Computed properties of RuNiF6 (R-3)

RuNiF6 was built from FePdF6 (R-3; itself a constructed crystal) by replacing Pd by Ni, then replacing Fe by Ru.

Method
VASP relaxed the cell in r2SCAN, with PBE PAW potentials (F, Ni, Ru_pv), a 520 eV cutoff, Gaussian smearing of 0.1 eV. A copy was also relaxed with PBEsol (GPAW), the machine-learned potential MACE-MPA-0 and MS-PBEl (VASP).

Computing times, on virtual CPUs of a shared Intel Xeon server
Method | k-points | One run
r2SCAN (VASP) | 9×9×9 | not given
PBEsol (GPAW) | 9×9×9 | 2.8 min on 8 CPUs
MS-PBEl (VASP) | 9×9×9 | not given
HSE06 (VASP) | 5×5×5 | not given
MACE-MPA-0 | n/a | under 1 s on 1 CPU
One run is the wall time to compute the 8-atom cell from scratch, at fixed geometry with those k-points, plus any analysis of its bands, orbitals and charges, which differs between methods.

r2SCAN often misses the gap of magnetic compounds like this one. MS-PBEl is a meta-GGA “made simple”, meant for molecules on metals. The density of states is a broadened average over interpolated bands, and can be 20% or more from the value at the Fermi level itself. Bulk RuNiF6 was computed with parallel spins. At its relaxed geometry under PBEsol, one antiparallel start ends about 15 meV per magnetic atom higher, and no other order was tried.

Properties
Property | r2SCAN | PBEsol | MACE-MPA-0 | MS-PBEl
Formation energy (eV/atom) | −2.075 | −1.682 | n/a | −1.708
Spin moment per atom (μB) | 0.50 | 0.50 | n/a | 0.50
Volume per atom (Å³) | 12.00 | 12.01 | 13.04 | 13.19
Bulk modulus (GPa) | n/a | n/a | 21 | n/a
Density of states at E_F (states/eV per atom) | 0.63 | 0.56 | n/a | 0.65

It has no band gap in r2SCAN, and the states at the Fermi level are mainly Ru d. PBEsol+DMFT in the program w2dynamics has no result, as its self-consistent loop didn't settle.

Stability
At 0 K, MACE-MPA-0 finds no imaginary vibration in a supercell of 64 atoms.

Structure
The crystal is trigonal (R-3). Its primitive cell in extended XYZ format, in Å:
8
Lattice="2.4688 1.4254 4.547 -2.4688 1.4254 4.547 0 -2.8507 4.547" pbc="T T T"
F -0.71 1.453 7.965
F 0.71 -1.453 5.676
F 1.613 -0.112 7.965
F -1.613 0.112 5.676
F -0.903 -1.341 7.965
F 0.903 1.341 5.676
Ru 0 0 0
Ni 0 0 6.821